Relaxed point defects in BiNb3O16Na9Ag3 (R3m)

Each is one defect in a periodic cell, named by the atoms that it adds and removes. Nearby atoms may have rearranged, and its site needn't be the most stable one. Unless it was free, the lattice is the bulk crystal's, which may come from another functional.

One O vacancy (Ag12Bi4Na36Nb12O63), relaxed in r2SCAN:
127
Lattice="6.5876 -11.41 0 -19.7627 11.41 0 6.5876 -3.8033 -10.8764" pbc="T T T"
O 6.65 -5.521 -10.483
O -5.097 -2.965 -10.481
O 0.017 -5.87 -10.384
O 3.668 -5.573 -10.356
O -6.543 -0.396 -10.356
O -8.095 2.911 -10.386
O -5.058 2.904 -10.386
O -3.642 -5.497 -10.33
O 5.344 -3.104 -10.194
O 7.955 -8.855 -9.996
O 1.597 -2.501 -9.999
O -2.926 -0.132 -9.979
O 9.591 -11.434 -9.926
O 5.097 -8.848 -9.918
O -1.459 -2.587 -9.92
O 0 -0.015 -9.792
Ag 0.084 -3.991 -8.969
Ag -3.484 1.931 -8.96
Ag -9.733 2.012 -8.973
Na -11.53 4.598 -8.972
Nb 8.355 -12.395 -8.884
Nb 6.548 -9.433 -8.88
Na 1.67 -6.661 -8.894
Na -3.117 -3.799 -8.89
Na 3.36 -3.783 -8.867
Nb -1.701 -1.037 -8.875
Na -6.593 1.85 -8.899
Na -8.23 4.746 -8.885
Na 4.854 -6.737 -8.763
Na -8.202 -0.96 -8.796
Na -4.894 -0.93 -8.833
Bi -13.074 7.54 -8.67
O 6.59 -7.98 -7.67
O -2.963 -1.753 -7.661
O 2.975 -1.72 -7.661
O 7.968 -10.606 -7.603
O 5.087 -4.726 -7.582
O -6.525 -2.059 -7.578
O 0.023 -1.611 -7.596
O -1.395 0.775 -7.595
O 1.297 -5.016 -7.292
O -5.022 1.312 -7.277
O -9.57 3.691 -7.29
O 2.968 -7.611 -7.211
O -1.591 -5.023 -7.189
O -8.108 1.231 -7.229
O -6.623 3.803 -7.093
Ag 3.374 -5.545 -6.256
Nb 1.728 -8.572 -6.174
Nb -0.085 -5.615 -6.162
Na 1.64 -2.904 -6.15
Ag -6.555 -0.173 -6.243
Nb -8.327 2.77 -6.181
Ag -10.034 5.722 -6.16
Na 4.903 -8.53 -6.076
Na -1.689 -2.886 -6.071
Na -4.848 -2.674 -6.098
Na -9.8 -0.043 -6.091
Na -3.306 0.048 -6.127
Bi 0.012 -0.008 -6.053
Na -11.5 2.846 -6.143
Na -13.316 5.542 -6.108
Na -14.784 8.532 -6.126
O -0.032 -4.192 -4.95
O -9.56 2.079 -4.952
O 6.597 -9.66 -4.941
O 2.937 -9.295 -4.947
O 1.335 -6.777 -4.904
O -1.514 -0.87 -4.938
O 1.525 -0.894 -4.949
O -6.597 2.204 -4.895
O -8.018 4.588 -4.897
O -11.604 5.151 -4.662
O 3.654 -3.952 -4.533
O -3.605 -3.754 -4.492
O -8.05 -1.222 -4.486
O -5.19 -1.161 -4.487
O 5.081 -6.436 -4.43
O -13.166 7.602 -4.372
Ag -16.633 9.543 -3.55
Nb -4.848 -4.748 -3.487
Ag -3.144 -1.715 -3.467
Ag -13.121 3.62 -3.483
Na 5.021 -10.491 -3.363
Na 1.673 -4.734 -3.417
Na 0.011 -1.925 -3.441
Nb -6.61 -1.794 -3.421
Na -11.493 0.94 -3.45
Na -8.307 0.887 -3.363
Na -4.944 0.925 -3.415
Na -9.942 3.804 -3.41
Nb -14.897 6.551 -3.413
Na 3.366 -7.661 -3.349
Na -1.669 -4.655 -3.341
Bi -6.604 3.795 -3.344
O -10.234 5.895 -2.273
O -0.005 -5.861 -2.225
O 3.626 -5.543 -2.196
O -5.2 -3.003 -2.172
O -6.596 -0.384 -2.194
O -8.122 2.919 -2.22
O -5.079 2.918 -2.228
O -13.142 5.996 -2.179
O -14.555 8.37 -2.155
O 1.63 -2.521 -1.872
O -11.794 2.634 -1.877
O -1.52 -2.636 -1.81
O -10.138 -0.064 -1.827
O -2.863 -0.128 -1.755
O 5.135 -8.89 -1.688
O 0.037 -0.03 -1.674
Ag 0.084 -4.012 -0.837
Nb -11.42 -0.977 -0.758
Ag -3.458 1.915 -0.812
Ag -9.732 2.006 -0.827
Na 1.681 -6.675 -0.738
Na -3.22 -3.855 -0.66
Nb -1.634 -1.118 -0.682
Na -8.246 -0.912 -0.657
Na -4.857 -0.947 -0.687
Na -6.582 1.86 -0.737
Nb -13.118 1.963 -0.679
Na -11.52 4.71 -0.718
Na -8.221 4.739 -0.713
Na -16.48 7.626 -0.707
Na -14.858 4.651 -0.626
Bi -13.16 7.589 -0.622
